Relaxed surfaces of CuInS2 (Pna21)

Miller indices refer to the conventional cell with roughly a = 6.8 Å, b = 7.8 Å, c = 6.5 Å. A slab's termination, or an adsorbate's site, needn't be the most stable one. Unless it was free, the lattice is the bulk crystal's, which may come from another functional.

A (010) slab with H added as an adsorbate (4 Cu, 1 H, 4 In and 8 S atoms, net moment 1 μB), relaxed in RPBE with the first 8 atoms held:
17
Lattice="6.5647 0 0 0 6.9273 0 0 0 20.5371" pbc="T T F"
S 2.314 3.824 5.879
S 5.757 6.315 5.941
Cu 0.234 4.379 6.489
In 3.403 5.848 6.583
S 5.598 2.984 7.916
Cu 3.202 3.059 7.884
In 6.524 0.614 8.002
S 2.505 0.69 8.136
S 2.523 4.043 9.907
Cu 3.202 6.249 9.942
In 6.559 4.025 10.073
S 5.576 6.394 10.088
Cu 0.068 0.935 11.466
S 2.331 0.571 11.751
S 5.921 2.916 12.221
In 3.243 3.122 12.365
H 2.446 6.832 12.927

A (010) slab with H added as an adsorbate (4 Cu, 1 H, 4 In and 8 S atoms), relaxed in RPBE with the first 8 atoms held:
17
Lattice="6.5647 0 0 0 6.9273 0 0 0 20.5371" pbc="T T F"
S 2.314 3.824 5.879
S 5.757 6.315 5.941
Cu 0.234 4.379 6.489
In 3.403 5.848 6.583
S 5.598 2.984 7.916
Cu 3.202 3.059 7.884
In 6.524 0.614 8.002
S 2.505 0.69 8.136
S 2.495 4.084 9.906
In 6.521 4.029 10.092
Cu 3.232 6.375 10.113
S 5.581 6.425 10.096
Cu 0.189 0.931 11.509
S 2.293 0.383 11.946
In 3.102 2.747 12.12
S 5.692 2.816 12.094
H 2.557 3.687 13.473

A (010) slab (4 Cu, 4 In and 8 S atoms), relaxed in RPBE with the first 8 atoms held:
16
Lattice="6.5647 0 0 0 6.9273 0 0 0 20.5371" pbc="T T F"
S 2.314 3.824 5.879
S 5.757 6.315 5.941
Cu 0.234 4.379 6.489
In 3.403 5.848 6.583
S 5.598 2.984 7.916
Cu 3.202 3.059 7.884
In 6.524 0.614 8.002
S 2.505 0.69 8.136
S 2.503 4.151 9.902
In 6.522 4.077 10.039
S 5.604 6.452 10.125
Cu 3.212 6.519 10.156
In 3.399 2.377 11.451
Cu 0.239 0.927 11.557
S 5.749 2.853 12.099
S 2.314 0.352 12.16
